Relaxed crystal structures

TiMoRe2 (Fm-3m), relaxed in PBEsol:
{"group": "Fm-3m", "cell": {"a": 6.186}, "sites": [["Ti", "4a", 0, 0, 0], ["Mo", "4b", 0.5, 0.5, 0.5], ["Re", "8c", 0.25, 0.25, 0.25]]}

TiCrRe2 (Fm-3m), relaxed in r2SCAN:
{"group": "Fm-3m", "cell": {"a": 6.063}, "sites": [["Ti", "4a", 0, 0, 0], ["Cr", "4b", 0.5, 0.5, 0.5], ["Re", "8c", 0.25, 0.25, 0.25]]}

TiCrTc2 (Fm-3m), relaxed in PBEsol:
{"group": "Fm-3m", "cell": {"a": 5.997}, "sites": [["Ti", "4a", 0, 0, 0], ["Cr", "4b", 0.5, 0.5, 0.5], ["Tc", "8c", 0.25, 0.25, 0.25]]}

TiW2Os (F-43m), relaxed in r2SCAN:
{"group": "F-43m", "cell": {"a": 6.251}, "sites": [["Ti", "4a", 0, 0, 0], ["W", "4b", 0.5, 0.5, 0.5], ["Os", "4c", 0.25, 0.25, 0.25], ["W", "4d", 0.75, 0.75, 0.75]]}

TiMoRe2 (R3m), relaxed in r2SCAN:
{"group": "R3m", "cell": {"a": 4.397, "c": 21.565}, "sites": [["Ti", "3a", 0, 0, 0], ["Re", "3a", 0, 0, 0.1252], ["Re", "3a", 0, 0, 0.2501], ["Re", "3a", 0, 0, 0.3746], ["Ti", "3a", 0, 0, 0.5003], ["Re", "3a", 0, 0, 0.6252], ["Mo", "3a", 0, 0, 0.7501], ["Mo", "3a", 0, 0, 0.8758]]}

TiMoRe2 (R3m), relaxed in r2SCAN:
{"group": "R3m", "cell": {"a": 4.398, "c": 43.099}, "sites": [["Ti", "3a", 0, 0, 0], ["Re", "3a", 0, 0, 0.0623], ["Mo", "3a", 0, 0, 0.1251], ["Mo", "3a", 0, 0, 0.1879], ["Ti", "3a", 0, 0, 0.2501], ["Re", "3a", 0, 0, 0.3125], ["Mo", "3a", 0, 0, 0.375], ["Re", "3a", 0, 0, 0.4374], ["Ti", "3a", 0, 0, 0.5001], ["Re", "3a", 0, 0, 0.5628], ["Re", "3a", 0, 0, 0.6249], ["Re", "3a", 0, 0, 0.6873], ["Ti", "3a", 0, 0, 0.75], ["Re", "3a", 0, 0, 0.8127], ["Re", "3a", 0, 0, 0.875], ["Mo", "3a", 0, 0, 0.9377]]}

TiMoRe2 (I4/mmm), relaxed in r2SCAN:
{"group": "I4/mmm", "cell": {"a": 4.4, "c": 12.449}, "sites": [["Ti", "4e", 0, 0, 0.1231], ["Mo", "4e", 0, 0, 0.3736], ["Re", "4c", 0, 0.5, 0], ["Re", "4d", 0, 0.5, 0.25]]}

TiMoRe2 (P4/mmm), relaxed in r2SCAN:
{"group": "P4/mmm", "cell": {"a": 4.402, "c": 3.111}, "sites": [["Ti", "1a", 0, 0, 0], ["Mo", "1c", 0.5, 0.5, 0], ["Re", "2e", 0, 0.5, 0.5]]}
